Relaxed surfaces of TiW3 (Fm-3m)

Miller indices refer to the conventional cell with roughly a = 6.4 Å. A slab's termination, or an adsorbate's site, needn't be the most stable one. Unless it was free, the lattice is the bulk crystal's, which may come from another functional.

A (110) slab (4 Ti and 12 W atoms), relaxed in RPBE:
16
Lattice="4.5116 0 0 0 6.3804 0 0 0 21.5074" pbc="T T F"
Ti 0 0 7.32
W 2.256 1.627 7.434
W 2.256 4.754 7.434
W 0 3.19 7.512
W 2.256 0 9.592
W 0 1.588 9.62
Ti 2.256 3.19 9.645
W 0 4.793 9.62
Ti 0 0 11.863
W 2.256 1.602 11.888
W 0 3.19 11.915
W 2.256 4.778 11.888
W 2.256 0 13.995
W 0 1.564 14.074
W 0 4.817 14.074
Ti 2.256 3.19 14.188

A (110) slab with H added as an adsorbate (1 H, 8 Ti and 24 W atoms), relaxed in RPBE with the first 16 atoms held:
33
Lattice="4.5116 6.3804 0 -4.5116 6.3804 0 0 0 21.5074" pbc="T T F"
Ti 0 0 6.07
Ti 0 6.38 6.07
W -2.256 4.754 6.184
W 2.256 4.754 6.184
W -2.256 8.007 6.184
W 2.256 8.007 6.184
W 0 3.19 6.262
W 0 9.571 6.262
W -2.256 6.38 8.342
W 2.256 6.38 8.342
W 0 1.588 8.37
Ti -2.256 3.19 8.395
Ti 2.256 3.19 8.395
W 0 4.793 8.37
W 0 7.968 8.37
W 0 11.173 8.37
W -2.248 4.778 10.649
W 2.251 4.778 10.641
Ti -4.509 6.376 10.618
Ti 0.004 6.385 10.614
W -2.25 7.982 10.639
W 2.258 7.983 10.64
W 0.003 3.185 10.665
W -0.004 9.576 10.667
W -0.01 1.558 12.821
W 0.049 4.814 12.824
W -2.22 6.372 12.77
W 2.261 6.39 12.751
W -0.008 7.95 12.828
W -0.014 11.197 12.825
Ti -2.256 9.548 12.95
Ti -2.239 3.196 12.953
H -2.965 4.895 13.919

A (110) slab with H added as an adsorbate (1 H, 8 Ti and 24 W atoms), relaxed in RPBE with the first 16 atoms held:
33
Lattice="4.5116 6.3804 0 -4.5116 6.3804 0 0 0 21.5074" pbc="T T F"
Ti 0 0 6.07
Ti 0 6.38 6.07
W -2.256 4.754 6.184
W 2.256 4.754 6.184
W -2.256 8.007 6.184
W 2.256 8.007 6.184
W 0 3.19 6.262
W 0 9.571 6.262
W -2.256 6.38 8.342
W 2.256 6.38 8.342
W 0 1.588 8.37
Ti -2.256 3.19 8.395
Ti 2.256 3.19 8.395
W 0 4.793 8.37
W 0 7.968 8.37
W 0 11.173 8.37
W -2.254 4.777 10.642
W 2.254 4.777 10.642
Ti 0 6.386 10.603
W -2.258 7.984 10.642
W 2.258 7.984 10.642
Ti 0 12.756 10.603
W 0 3.19 10.669
W 0 9.571 10.669
W 0 1.553 12.843
W 0 4.828 12.843
W -2.256 6.38 12.751
W 2.256 6.38 12.751
W 0 7.927 12.827
W 0 11.214 12.827
Ti -2.234 9.571 12.945
Ti 2.234 9.571 12.945
H 0 3.19 13.927
